Relaxed point defects in Ba4TiAs4 (P-43n)

Each is one defect in a periodic cell, named by the atoms that it adds and removes. Nearby atoms may have rearranged, and its site needn't be the most stable one. Unless it was free, the lattice is the bulk crystal's, which may come from another functional.

Ba in place of one As atom (As31Ba33Ti8, charge +5), loosely relaxed in r2SCAN+rVV10:
72
Lattice="13.4565 0 0 0 13.4565 0 0 0 13.4565" pbc="T T T"
Ti 10.14 6.73 0.006
Ba 8.635 1.934 1.18
As 12.028 1.407 1.346
As 1.978 5.194 1.283
Ba 4.759 11.638 1.306
As 8.766 5.283 1.478
As 11.598 8.031 1.471
As 4.727 8.194 1.475
As 1.447 12.028 1.46
Ba 12.173 4.655 1.824
Ba 11.591 11.221 1.8
Ba 1.32 8.712 1.867
As 5.339 1.516 2.031
Ba 2.013 1.897 1.976
Ba 5.549 4.91 2.001
Ba 7.991 8.615 1.993
As 8.448 12.116 2.249
Ti 6.73 0.045 3.434
Ba 10.908 0.507 4.125
Ba 2.135 5.343 4.329
Ba 11.352 7.99 4.746
As 5.182 12.043 4.704
Ba 8.634 4.727 4.764
Ba 4.708 8.744 4.779
Ba 1.767 12.285 4.787
As 8.077 1.497 4.865
As 12.006 4.788 5.259
As 8.154 8.083 5.287
As 5.158 5.377 5.413
As 1.42 8.391 5.385
As 11.976 11.224 5.378
Ba 4.932 2.044 5.55
As 1.613 2.204 5.48
Ba 8.418 11.332 5.591
Ti 12.815 2.693 6.064
Ti 6.711 6.785 6.754
Ti 0.052 9.908 6.768
Ba 0.631 5.937 7.331
Ba 8.587 1.948 8.033
Ba 5.008 11.605 7.966
As 1.535 11.419 8.116
As 7.969 5.244 8.212
As 5.521 8.314 8.219
As 12.247 8.38 8.239
As 12.157 2.25 8.311
Ba 11.71 12.274 8.686
Ba 1.888 1.135 8.756
As 5.226 1.445 8.777
Ba 4.876 4.722 8.779
Ba 10.962 5.369 8.754
Ba 2.463 8.467 8.834
Ba 8.823 8.793 8.766
As 8.332 12.099 8.81
Ti 6.749 0.026 10.156
As 8.121 1.573 11.471
As 5.373 11.963 11.509
Ba 11.416 1.967 11.551
Ba 7.93 4.925 11.583
Ba 5.642 8.618 11.564
Ba 12.29 8.68 11.592
Ba 2.082 11.498 11.562
Ba 1.22 4.695 11.712
As 1.436 1.416 12.014
As 4.72 5.245 11.995
As 11.462 5.262 11.972
As 2.036 8.151 11.993
As 12.105 11.999 11.961
As 8.845 8.297 12.07
Ba 4.723 1.859 12.253
Ba 8.796 11.709 12.282
Ti 3.415 6.73 13.428
Ti 0.017 13.431 13.426

Ba in place of one As atom (As31Ba33Ti8, charge -1), loosely relaxed in r2SCAN+rVV10:
72
Lattice="13.4565 0 0 0 13.4565 0 0 0 13.4565" pbc="T T T"
Ti 10.094 6.749 0.027
Ti 3.349 6.754 0
Ba 8.749 1.819 1.23
Ba 4.777 11.579 1.222
As 1.863 5.376 1.338
As 12.078 1.428 1.416
As 1.526 12.122 1.424
As 8.708 5.239 1.451
As 4.689 8.22 1.466
As 11.471 8.155 1.522
Ba 1.239 8.863 1.728
Ba 12.109 4.676 1.766
As 5.386 1.457 2.007
Ba 2.085 2.113 1.996
Ba 7.932 8.565 1.99
Ba 11.486 11.505 1.986
As 8.198 11.893 1.966
Ba 5.405 4.881 2.102
Ti 6.804 13.39 3.334
Ba 1.332 5.751 4.405
Ba 11.724 1.319 4.729
As 8.336 1.359 4.684
Ba 8.658 4.701 4.748
As 5.271 11.954 4.712
Ba 1.864 12.318 4.722
Ba 4.72 8.697 4.758
Ba 11.362 8.046 4.892
As 1.393 8.868 5.143
As 11.869 4.758 5.234
As 1.646 2.269 5.28
As 8.1 8.141 5.278
As 11.965 11.55 5.295
Ba 5.03 1.694 5.438
Ba 8.623 11.452 5.488
Ba 3.781 4.763 6.259
Ti 0.003 3.471 6.733
Ti 13.45 10.17 6.698
Ti 6.903 6.714 6.865
Ba 8.635 1.941 7.939
Ba 4.928 11.361 7.958
As 12.016 2.007 8.124
As 5.131 7.852 8.098
As 1.536 11.525 8.091
As 8.223 5.208 8.238
As 12.005 8.788 8.199
As 1.364 4.836 8.283
Ba 1.919 8.015 8.532
Ba 1.913 1.329 8.645
Ba 11.479 5.516 8.575
As 5.258 1.299 8.678
As 8.276 11.99 8.716
Ba 11.666 12.246 8.75
Ba 8.74 8.718 8.768
Ba 5.033 4.587 9.231
Ti 6.771 13.407 10.08
As 8.186 1.484 11.435
Ba 11.499 1.99 11.429
Ba 5.479 8.51 11.437
Ba 2.035 11.504 11.394
As 5.366 11.87 11.435
Ba 1.254 4.744 11.594
Ba 8.067 4.855 11.558
Ba 12.238 8.714 11.601
As 2.055 8.183 11.889
As 1.473 1.462 11.981
As 11.467 5.336 11.967
As 8.724 8.234 12.061
As 12.104 12.028 12.051
Ba 8.78 11.617 12.207
Ba 4.768 1.717 12.271
As 4.807 5.155 12.273
Ti 0.08 0.041 13.447

Ba in place of one As atom (As31Ba33Ti8, charge -3), loosely relaxed in r2SCAN+rVV10:
72
Lattice="13.4565 0 0 0 13.4565 0 0 0 13.4565" pbc="T T T"
Ti 3.396 6.767 0.086
Ba 8.722 1.86 1.217
Ba 4.756 11.636 1.224
As 12.039 1.459 1.365
As 8.721 5.265 1.424
As 1.452 12.05 1.419
As 11.467 8.178 1.461
As 4.766 8.302 1.457
As 2.039 5.388 1.708
Ba 1.235 8.741 1.841
Ba 12.17 4.761 1.854
Ba 11.494 11.465 1.936
As 5.319 1.518 1.977
Ba 2.007 1.993 1.981
Ba 5.476 4.883 2.03
Ba 7.983 8.597 1.993
As 8.186 11.995 2.004
Ti 6.72 0.02 3.361
Ba 11.553 1.196 4.627
As 8.2 1.433 4.748
Ba 8.634 4.729 4.713
Ba 4.703 8.7 4.742
As 5.238 12.029 4.719
Ba 1.863 12.154 4.698
Ba 11.434 7.979 4.831
Ba 1.941 5.445 4.962
As 11.875 4.735 5.102
As 1.544 1.898 5.247
As 1.383 8.675 5.208
As 5.262 5.332 5.344
As 8.155 8.179 5.303
As 11.978 11.467 5.292
Ba 4.861 2.02 5.507
Ba 8.579 11.465 5.472
Ti 13.266 3.199 6.417
Ti 6.723 6.752 6.739
Ti 13.447 10.05 6.712
Ba 8.589 2.01 7.992
Ba 4.958 11.464 7.978
As 8.121 5.302 8.182
As 5.289 8.187 8.172
As 12.002 8.702 8.174
As 1.566 11.302 8.168
As 12.095 2.119 8.29
Ba 11.345 5.481 8.457
Ba 1.855 0.96 8.635
Ba 2.002 7.971 8.578
As 5.231 1.418 8.705
Ba 8.703 8.758 8.732
As 8.309 12.075 8.721
Ba 11.661 12.238 8.718
Ba 4.88 4.774 8.76
Ba 1.412 4.25 8.95
Ti 6.747 0.011 10.087
As 8.161 1.523 11.449
As 5.366 11.915 11.445
Ba 11.505 2.038 11.477
Ba 7.979 4.9 11.487
Ba 5.477 8.542 11.47
Ba 12.258 8.646 11.531
Ba 2.046 11.423 11.496
As 11.428 5.313 11.892
As 1.465 1.388 11.96
As 2.008 8.114 11.987
As 8.724 8.259 12.029
As 12.071 11.983 11.996
Ba 4.713 1.873 12.122
Ba 1.258 4.743 12.139
As 4.733 5.236 12.123
Ba 8.758 11.635 12.204
Ti 0.02 0.001 13.408
Ti 10.097 6.744 13.426

Ba in place of one As atom (As31Ba33Ti8, charge +2, atomic moments summing to 0.7 μB), loosely relaxed in r2SCAN+rVV10:
72
Lattice="13.4565 0 0 0 13.4565 0 0 0 13.4565" pbc="T T T"
Ti 10.088 6.766 0.002
Ti 3.382 6.721 0.092
Ba 8.775 1.852 1.184
Ba 4.732 11.602 1.166
As 12.088 1.454 1.429
As 1.48 12.08 1.392
As 8.735 5.262 1.454
As 1.901 5.369 1.486
As 4.698 8.246 1.481
As 11.464 8.172 1.469
Ba 1.22 8.814 1.729
Ba 12.143 4.729 1.798
As 8.243 11.922 1.824
Ba 11.485 11.496 1.935
As 5.381 1.404 1.983
Ba 2.083 2.085 2.008
Ba 7.937 8.604 1.987
Ba 5.521 4.831 2.26
Ti 6.866 13.331 3.217
As 5.374 11.732 4.538
As 8.288 1.352 4.646
Ba 11.69 1.301 4.72
Ba 1.649 5.684 4.654
Ba 4.68 8.617 4.729
Ba 1.816 12.217 4.662
Ba 8.741 4.744 4.758
Ba 11.399 8.029 4.828
As 1.36 8.836 5.139
As 12.02 4.765 5.25
Ba 4.987 1.222 5.345
As 8.1 8.095 5.268
As 11.962 11.531 5.265
As 1.68 2.153 5.373
Ba 8.632 11.407 5.445
Ba 4.179 4.112 6.544
Ti 13.417 10.156 6.688
Ti 0.074 3.434 6.761
Ti 6.73 6.828 6.828
Ba 8.613 2.008 7.902
Ba 4.892 11.371 7.92
As 12.042 2.07 8.147
As 1.506 11.504 8.074
As 1.528 4.8 8.239
As 7.953 5.206 8.16
As 5.175 8.12 8.199
As 11.986 8.78 8.181
Ba 11.37 5.526 8.541
Ba 1.9 8.045 8.504
As 8.173 12.102 8.618
As 5.226 1.679 8.651
Ba 8.696 8.762 8.719
Ba 11.615 12.273 8.698
Ba 1.882 1.237 8.79
Ba 4.756 5.141 9.55
Ti 6.682 0.091 9.975
As 5.28 12.011 11.314
As 8.157 1.493 11.368
Ba 11.492 1.999 11.442
Ba 1.98 11.451 11.408
Ba 8.07 4.842 11.534
Ba 5.5 8.662 11.563
Ba 12.237 8.736 11.587
Ba 1.182 4.749 11.666
As 2.127 8.043 11.847
As 11.438 5.331 11.936
As 1.479 1.472 12.046
As 8.741 8.248 12.012
As 12.08 12.068 11.997
Ba 8.749 11.659 12.088
Ba 4.767 1.787 12.266
As 4.927 5.128 12.545
Ti 0.051 0.044 13.446

Ba in place of one As atom (As31Ba33Ti8, charge +4, atomic moments summing to 0.7 μB), loosely relaxed in r2SCAN+rVV10:
72
Lattice="13.4565 0 0 0 13.4565 0 0 0 13.4565" pbc="T T T"
Ti 13.442 13.435 0.02
Ba 8.712 1.78 1.251
As 1.94 5.19 1.313
Ba 4.758 11.576 1.253
As 8.768 5.182 1.434
As 12.031 1.379 1.466
As 4.686 8.144 1.475
As 11.495 8.092 1.466
As 1.422 12.013 1.455
Ba 12.167 4.667 1.85
Ba 5.556 4.838 1.947
Ba 1.246 8.726 1.852
Ba 11.444 11.39 1.938
As 5.338 1.479 2.015
Ba 2.041 1.889 1.959
Ba 7.965 8.518 1.987
As 8.152 11.899 2.032
Ti 6.739 13.421 3.365
Ba 2.167 5.357 4.38
Ba 11.532 1.064 4.654
As 8.257 1.37 4.747
Ba 8.705 4.677 4.736
As 5.207 12.021 4.706
Ba 1.86 12.244 4.735
Ba 11.366 8.037 4.75
Ba 4.757 8.726 4.76
As 12.091 4.887 5.31
As 5.252 5.313 5.316
As 8.175 8.086 5.312
As 11.963 11.341 5.326
As 1.638 2.095 5.365
As 1.451 8.559 5.36
Ba 4.987 1.983 5.491
Ba 8.534 11.411 5.485
Ti 13.25 3.137 6.518
Ti 6.725 6.718 6.719
Ti 0.018 10.049 6.736
Ba 0.675 6.281 7.376
Ba 5.008 11.567 7.919
Ba 8.555 1.896 7.986
As 1.479 11.548 8.094
As 7.979 5.193 8.196
As 5.423 8.191 8.177
As 12.188 8.558 8.248
As 11.998 2.099 8.297
Ba 1.867 1.178 8.745
Ba 4.834 4.713 8.731
Ba 10.995 5.369 8.723
Ba 8.746 8.753 8.72
As 8.267 12.039 8.747
As 5.222 1.427 8.758
Ba 11.635 12.229 8.764
Ba 2.44 8.697 8.921
Ti 6.729 13.438 10.125
As 5.304 11.898 11.431
As 8.121 1.469 11.482
Ba 5.595 8.542 11.541
Ba 11.41 1.949 11.563
Ba 7.919 4.822 11.558
Ba 12.232 8.697 11.638
Ba 2.018 11.542 11.582
Ba 1.215 4.674 11.694
As 1.406 1.413 12.029
As 4.686 5.205 11.988
As 11.48 5.26 11.962
As 1.988 8.14 12.012
As 8.789 8.18 12.009
As 12.038 12.006 12.04
Ba 4.727 1.806 12.235
Ba 8.73 11.587 12.229
Ti 3.371 6.699 13.439
Ti 10.113 6.687 13.45

Ti in place of one As atom (As31Ba32Ti9, charge +1, atomic moments summing to 2.6 μB), loosely relaxed in r2SCAN+rVV10:
72
Lattice="13.4565 0 0 0 13.4565 0 0 0 13.4565" pbc="T T T"
Ti 0.069 0 0.051
Ba 8.707 1.879 1.246
Ba 4.742 11.684 1.261
As 12.064 1.447 1.426
As 8.67 5.262 1.359
As 4.676 8.285 1.378
As 1.981 5.303 1.495
As 11.425 8.178 1.459
As 1.44 12.047 1.546
Ba 12.162 4.774 1.742
Ba 1.221 8.735 1.836
Ba 5.437 4.94 1.998
Ba 7.926 8.605 1.983
Ba 11.48 11.446 1.994
As 8.177 12.002 2.039
As 5.34 1.558 2.054
Ba 2.008 2.023 2.13
Ti 6.736 0.022 3.402
Ba 11.455 1.149 4.554
Ba 8.583 4.748 4.658
Ba 4.683 8.758 4.715
As 5.22 12.075 4.747
As 8.237 1.418 4.8
Ba 1.9 5.524 4.798
Ba 11.38 8.023 4.832
Ba 1.847 12.268 4.835
As 11.794 4.787 4.982
As 1.375 8.724 5.203
As 5.205 5.391 5.304
As 8.099 8.193 5.293
As 11.979 11.501 5.366
Ba 8.57 11.462 5.513
Ba 5.016 2.071 5.558
As 1.75 2.153 5.683
Ti 13.082 3.25 6.321
Ti 6.698 6.756 6.718
Ti 0.001 10.051 6.738
Ti 1.24 3.743 7.914
Ba 8.744 2.019 8.021
Ba 4.991 11.414 7.987
As 8.129 5.283 8.107
As 5.294 8.151 8.181
As 12.033 8.705 8.206
As 1.579 11.253 8.221
As 12.353 2.203 8.445
Ba 11.408 5.502 8.485
Ba 2.006 7.839 8.54
As 5.349 1.45 8.743
Ba 4.819 4.718 8.734
Ba 8.732 8.726 8.729
Ba 11.709 12.262 8.747
As 8.329 12.067 8.755
Ba 2.069 0.824 8.947
Ti 6.796 0.015 10.109
Ba 7.959 4.91 11.425
As 5.309 11.998 11.433
As 8.205 1.518 11.474
Ba 5.472 8.588 11.463
Ba 11.495 2.029 11.582
Ba 12.191 8.726 11.567
Ba 2.023 11.325 11.585
Ba 1.197 4.673 11.701
As 11.409 5.364 11.896
As 1.941 8.065 11.918
As 4.698 5.243 12.024
As 8.694 8.273 12.024
As 12.108 12.046 12.052
As 1.543 1.405 12.154
Ba 8.776 11.632 12.235
Ba 4.801 1.878 12.266
Ti 3.338 6.732 13.443
Ti 10.049 6.766 13.425

Ti in place of one As atom (As31Ba32Ti9, charge +3, atomic moments summing to 1.7 μB), loosely relaxed in r2SCAN+rVV10:
72
Lattice="13.4565 0 0 0 13.4565 0 0 0 13.4565" pbc="T T T"
Ti 3.354 6.712 0.006
Ba 8.747 1.781 1.205
Ba 4.748 11.65 1.219
As 1.974 5.193 1.304
As 12.037 1.383 1.436
As 8.759 5.173 1.359
As 4.726 8.203 1.418
As 1.423 12.005 1.437
As 11.469 8.093 1.503
Ba 12.204 4.663 1.711
Ba 2.04 1.913 1.944
Ba 8.014 8.539 1.911
As 5.349 1.561 2.034
Ba 5.554 4.908 1.961
Ba 1.252 8.73 1.962
Ba 11.453 11.437 1.954
As 8.099 11.906 2.034
Ti 6.748 0.036 3.377
Ba 1.916 5.321 4.444
Ba 4.918 8.993 4.513
Ba 11.703 1.201 4.73
As 8.298 1.415 4.724
Ba 8.852 4.689 4.682
Ba 1.877 12.221 4.742
As 5.217 12.2 4.8
Ba 11.43 7.935 4.865
As 12.125 4.714 5.157
As 8.012 8.029 5.238
As 12.101 11.289 5.23
As 1.552 1.988 5.286
Ba 4.928 2.102 5.531
As 1.75 8.472 5.493
Ba 8.622 11.443 5.451
Ti 0.151 3.442 6.674
Ti 6.556 6.636 6.651
Ti 0.086 9.981 6.749
Ti 3.451 6.801 6.774
As 1.786 4.971 7.919
Ba 8.631 1.895 7.964
As 8.016 5.189 8.001
Ba 4.854 11.395 7.953
As 12.126 2.137 8.163
As 5.113 8.017 8.169
As 11.991 8.723 8.207
As 1.469 11.423 8.17
Ba 11.414 5.471 8.502
Ba 1.873 1.184 8.715
As 5.222 1.269 8.68
Ba 8.668 8.654 8.684
As 8.237 11.948 8.696
Ba 11.642 12.207 8.706
Ba 4.914 4.477 8.976
Ba 1.763 8.116 9.025
Ti 6.739 13.378 10.068
As 8.136 1.476 11.393
Ba 8.027 4.85 11.447
As 5.325 11.902 11.445
Ba 11.475 1.986 11.453
Ba 1.275 4.695 11.466
Ba 5.505 8.557 11.526
Ba 2.015 11.501 11.521
Ba 12.156 8.771 11.668
As 11.488 5.332 11.87
As 1.438 1.423 12.018
As 8.737 8.2 11.996
As 12.031 12.055 12.003
As 4.773 5.223 12.087
As 1.939 8.2 12.156
Ba 8.736 11.602 12.207
Ba 4.763 1.78 12.253
Ti 10.115 6.703 13.417
Ti 0.005 13.446 13.452

Ti in place of one As atom (As31Ba32Ti9, charge +5), loosely relaxed in r2SCAN+rVV10:
72
Lattice="13.4565 0 0 0 13.4565 0 0 0 13.4565" pbc="T T T"
Ti 3.357 6.722 0.101
Ba 8.701 1.789 1.175
Ba 4.754 11.592 1.32
As 12.005 1.465 1.393
As 1.914 5.29 1.404
As 8.775 5.266 1.376
As 11.455 8.219 1.441
As 1.46 12.123 1.376
As 4.699 8.201 1.557
Ba 12.203 4.736 1.711
Ba 1.219 8.847 1.729
Ba 7.992 8.604 1.935
Ba 1.965 2.028 1.957
Ba 11.471 11.556 1.977
As 8.116 11.977 2.027
As 5.274 1.557 2.175
Ba 5.558 4.901 2.167
Ti 6.738 0.041 3.421
Ba 9.043 4.695 4.539
Ba 1.905 5.672 4.535
Ba 11.685 1.298 4.706
As 8.322 1.473 4.654
Ba 4.648 8.968 4.66
Ba 1.844 12.252 4.69
Ba 11.567 8.078 4.781
As 5.269 12.11 4.847
As 1.459 2.037 5.243
As 1.434 8.795 5.203
As 12.234 4.89 5.266
As 8.25 8.093 5.279
As 11.996 11.531 5.33
Ba 8.637 11.504 5.451
Ba 4.765 1.923 5.588
Ti 6.642 6.857 6.479
Ti 0.224 3.5 6.683
Ti 13.455 10.128 6.723
As 6.592 4.438 6.772
Ti 4.453 5.743 7.072
As 2.337 4.678 7.832
Ba 8.546 1.79 7.867
Ba 4.881 11.254 7.988
As 12.101 2.305 8.163
As 11.995 8.713 8.179
As 1.524 11.375 8.179
As 5.251 7.77 8.29
Ba 11.289 5.556 8.52
Ba 1.842 7.98 8.627
As 5.067 0.938 8.651
Ba 1.786 1.117 8.712
Ba 8.748 8.895 8.731
As 8.294 12.036 8.729
Ba 11.683 12.307 8.73
Ba 5.156 3.875 9.613
Ti 6.682 13.344 10.105
As 7.91 1.716 11.27
Ba 11.415 2.053 11.445
Ba 1.322 4.751 11.52
Ba 2.052 11.464 11.486
As 5.407 11.815 11.538
Ba 5.476 8.494 11.616
Ba 12.275 8.816 11.572
Ba 8.017 4.953 11.721
As 11.504 5.393 11.85
As 2.076 8.102 11.935
As 1.412 1.499 11.957
As 8.754 8.256 11.961
As 12.037 12.101 11.998
Ba 8.768 11.628 12.238
As 4.82 5.126 12.425
Ba 4.678 1.579 12.498
Ti 0.004 0.069 13.403
Ti 10.164 6.812 13.394

Ti in place of one As atom (As31Ba32Ti9, charge -1), loosely relaxed in r2SCAN+rVV10:
72
Lattice="13.4565 0 0 0 13.4565 0 0 0 13.4565" pbc="T T T"
Ti 0.067 13.451 0.085
Ba 8.725 1.87 1.252
As 8.66 5.253 1.318
Ba 4.741 11.666 1.263
As 11.405 8.189 1.428
As 4.679 8.273 1.392
As 12.059 1.432 1.464
As 1.974 5.316 1.495
As 1.45 12.037 1.559
Ba 12.17 4.77 1.716
Ba 1.214 8.744 1.83
As 5.341 1.549 2.039
Ba 5.431 4.934 2.003
Ba 7.931 8.587 1.97
Ba 11.476 11.472 2.023
As 8.163 11.98 2.038
Ba 2.004 2.042 2.151
Ti 6.735 0.022 3.401
Ba 11.518 1.251 4.648
Ba 8.588 4.759 4.645
Ba 4.682 8.756 4.72
As 8.254 1.409 4.779
Ba 11.388 8.047 4.812
As 5.228 12.073 4.758
Ba 1.847 12.307 4.835
As 11.763 4.841 4.914
Ba 1.845 5.525 4.892
As 1.382 8.775 5.197
As 5.173 5.387 5.304
As 8.088 8.184 5.286
As 11.963 11.543 5.358
Ba 8.577 11.464 5.517
Ba 5.011 2.059 5.57
As 1.803 2.149 5.671
Ti 13.113 3.323 6.335
Ti 6.676 6.74 6.723
Ti 13.446 10.102 6.731
Ti 1.045 3.606 7.842
Ba 8.732 2.004 8.024
Ba 4.959 11.458 8.003
As 8.114 5.27 8.09
As 5.292 8.176 8.174
As 12.009 8.752 8.189
As 1.547 11.334 8.214
As 12.264 2.156 8.429
Ba 11.467 5.505 8.408
Ba 2 7.905 8.542
Ba 4.645 4.692 8.694
Ba 8.726 8.709 8.71
As 5.383 1.431 8.774
As 8.314 12.035 8.761
Ba 11.685 12.272 8.771
Ba 2.023 1 8.894
Ti 6.818 0 10.135
Ba 7.955 4.883 11.388
As 8.246 1.497 11.491
Ba 5.475 8.576 11.462
Ba 12.208 8.713 11.548
Ba 2.03 11.403 11.544
As 5.347 11.965 11.478
Ba 11.544 2.026 11.557
Ba 1.258 4.665 11.55
As 11.427 5.364 11.855
As 1.963 8.113 11.929
As 4.712 5.244 12.029
As 8.689 8.258 11.994
As 12.116 12.027 12.078
As 1.544 1.396 12.191
Ba 4.792 1.864 12.242
Ba 8.79 11.609 12.248
Ti 3.329 6.729 13.439
Ti 10.055 6.75 13.383

Ti in place of one As atom (As31Ba32Ti9, charge -3), loosely relaxed in r2SCAN+rVV10:
72
Lattice="13.4565 0 0 0 13.4565 0 0 0 13.4565" pbc="T T T"
Ti 3.34 6.728 0.015
Ti 10.049 6.761 0.007
Ba 4.765 11.622 1.237
Ba 8.775 1.868 1.268
As 12.083 1.449 1.409
As 8.67 5.252 1.407
As 4.694 8.251 1.431
As 1.463 12.007 1.433
As 11.403 8.207 1.496
As 1.975 5.336 1.559
Ba 1.211 8.726 1.844
Ba 12.175 4.777 1.862
As 5.375 1.51 1.987
Ba 2.052 1.987 1.981
Ba 5.452 4.894 2.007
Ba 7.937 8.593 2.022
Ba 11.492 11.524 2.028
As 8.178 11.952 1.987
Ti 6.776 0.002 3.369
Ba 11.759 1.348 4.705
As 8.302 1.39 4.74
Ba 8.661 4.738 4.728
Ba 4.676 8.726 4.746
As 5.286 12.03 4.73
Ba 1.907 12.179 4.725
Ba 1.921 5.431 4.924
Ba 11.431 7.978 4.883
As 11.852 4.758 5.147
As 1.624 1.876 5.194
As 1.364 8.677 5.203
As 5.234 5.334 5.301
As 8.107 8.188 5.332
As 12.004 11.534 5.334
Ba 4.932 2.013 5.506
Ba 8.647 11.493 5.5
Ti 0.021 3.351 6.549
Ti 6.681 6.731 6.737
Ti 13.455 10.089 6.716
Ba 8.683 1.993 7.981
Ba 4.977 11.445 7.975
As 1.583 11.35 8.15
As 8.077 5.267 8.161
As 5.243 8.152 8.172
As 11.98 8.783 8.219
As 12.184 2.197 8.417
Ti 0.694 4.052 8.409
Ba 11.353 5.521 8.453
Ba 1.946 1.101 8.625
Ba 1.93 7.9 8.591
As 5.339 1.419 8.723
Ba 4.7 4.704 8.743
Ba 8.7 8.729 8.728
As 8.32 12.042 8.733
Ba 11.708 12.286 8.744
Ti 6.805 0.004 10.105
As 8.215 1.504 11.479
Ba 11.533 2.049 11.533
Ba 7.976 4.884 11.457
Ba 5.462 8.568 11.477
Ba 2.033 11.443 11.454
As 5.359 11.957 11.456
Ba 12.196 8.7 11.585
Ba 1.221 4.688 11.742
As 1.507 1.352 12.007
As 11.417 5.364 11.966
As 1.967 8.13 11.964
As 8.675 8.254 12.038
As 12.079 12.011 12.035
As 4.736 5.241 12.065
Ba 4.757 1.834 12.19
Ba 8.782 11.616 12.218
Ti 0.056 13.447 13.454

Ti in place of one As atom (As31Ba32Ti9, charge +2, atomic moments summing to 2.4 μB), loosely relaxed in r2SCAN+rVV10:
72
Lattice="13.4565 0 0 0 13.4565 0 0 0 13.4565" pbc="T T T"
Ti 3.348 6.715 0.01
Ba 8.743 1.801 1.211
Ba 4.746 11.654 1.234
As 1.968 5.217 1.343
As 12.035 1.381 1.426
As 8.742 5.186 1.359
As 4.716 8.218 1.42
As 1.426 12.009 1.436
As 11.469 8.096 1.486
Ba 12.191 4.665 1.719
Ba 8.007 8.546 1.918
Ba 1.253 8.73 1.949
As 5.347 1.579 2.035
Ba 2.033 1.93 1.956
Ba 5.531 4.932 1.996
Ba 11.451 11.434 1.954
As 8.097 11.924 2.033
Ti 6.741 0.054 3.385
Ba 1.824 5.359 4.5
Ba 4.891 9.016 4.527
Ba 11.694 1.204 4.721
As 8.293 1.427 4.727
Ba 8.851 4.696 4.681
Ba 1.878 12.219 4.747
As 5.217 12.223 4.806
Ba 11.43 7.936 4.859
As 12.084 4.695 5.163
As 8.028 8.045 5.227
As 12.081 11.309 5.229
As 1.538 1.983 5.279
Ba 8.615 11.436 5.45
Ba 4.913 2.138 5.546
As 1.709 8.494 5.468
Ti 0.117 3.415 6.685
Ti 6.568 6.633 6.666
Ti 3.722 6.719 6.712
Ti 0.08 9.983 6.729
As 1.757 4.893 7.925
Ba 8.632 1.889 7.965
As 8.037 5.159 8.017
Ba 4.85 11.412 7.955
As 12.102 2.093 8.171
As 5.196 8.068 8.205
As 11.999 8.709 8.198
As 1.47 11.423 8.168
Ba 11.411 5.458 8.495
Ba 1.881 1.192 8.708
As 5.234 1.276 8.684
Ba 8.681 8.646 8.677
As 8.237 11.945 8.704
Ba 11.644 12.185 8.701
Ba 1.804 8.063 8.918
Ba 4.886 4.499 8.999
Ti 6.739 13.378 10.073
As 8.144 1.467 11.405
Ba 8.015 4.845 11.442
Ba 11.47 1.983 11.457
Ba 1.273 4.702 11.479
Ba 5.496 8.56 11.532
Ba 2.014 11.479 11.502
As 5.326 11.909 11.46
Ba 12.172 8.756 11.642
As 11.482 5.324 11.87
As 1.442 1.422 12.018
As 8.735 8.198 11.993
As 12.037 12.047 12.005
As 4.775 5.224 12.118
As 1.951 8.174 12.097
Ba 4.766 1.798 12.247
Ba 8.74 11.591 12.204
Ti 10.108 6.702 13.41
Ti 0.011 13.445 13.449

Ti in place of one As atom (As31Ba32Ti9, charge +4, atomic moments summing to 1 μB), relaxed in r2SCAN+rVV10:
72
Lattice="13.4565 0 0 0 13.4565 0 0 0 13.4565" pbc="T T T"
Ti 3.359 6.715 0.011
Ba 8.746 1.772 1.197
Ba 4.753 11.643 1.217
As 1.97 5.176 1.266
As 12.036 1.381 1.441
As 8.761 5.173 1.358
As 4.725 8.2 1.437
As 1.424 12.006 1.438
As 11.473 8.089 1.511
Ba 12.201 4.656 1.686
Ba 2.038 1.903 1.929
Ba 5.551 4.912 1.94
Ba 8.009 8.542 1.906
As 5.347 1.565 2.044
Ba 1.258 8.737 1.962
Ba 11.457 11.439 1.957
As 8.098 11.907 2.041
Ti 6.751 0.038 3.376
Ba 1.85 5.264 4.365
Ba 4.941 9.017 4.51
Ba 11.706 1.187 4.727
As 8.298 1.424 4.727
Ba 8.867 4.683 4.666
Ba 1.878 12.236 4.734
As 5.22 12.199 4.807
Ba 11.408 7.935 4.863
As 12.12 4.708 5.174
As 12.121 11.273 5.232
As 1.546 1.991 5.301
As 8.006 8.035 5.256
Ba 8.635 11.456 5.449
Ba 4.926 2.067 5.535
As 1.786 8.42 5.511
Ti 0.155 3.451 6.677
Ti 6.556 6.667 6.667
Ti 3.344 6.774 6.728
Ti 0.09 9.972 6.744
As 1.892 4.995 7.866
Ba 8.638 1.887 7.969
As 7.997 5.193 7.973
Ba 4.859 11.391 7.965
As 5.03 7.959 8.148
As 12.15 2.167 8.174
As 11.993 8.724 8.199
As 1.471 11.416 8.153
Ba 11.367 5.482 8.514
Ba 1.886 1.161 8.725
As 5.221 1.266 8.671
Ba 8.691 8.682 8.703
As 8.243 11.953 8.691
Ba 11.646 12.215 8.714
Ba 4.956 4.469 9.021
Ba 1.728 8.168 9.081
Ti 6.737 13.381 10.067
As 8.13 1.487 11.384
As 5.327 11.901 11.44
Ba 11.475 1.991 11.463
Ba 1.283 4.696 11.473
Ba 8.037 4.851 11.461
Ba 5.497 8.558 11.531
Ba 2.02 11.51 11.53
Ba 12.16 8.777 11.684
As 11.495 5.342 11.864
As 1.437 1.425 12.019
As 8.739 8.208 12.002
As 12.03 12.058 12.003
As 4.783 5.228 12.094
As 1.946 8.213 12.181
Ba 8.732 11.618 12.21
Ba 4.768 1.777 12.252
Ti 10.119 6.708 13.418
Ti 0.001 13.448 13.453
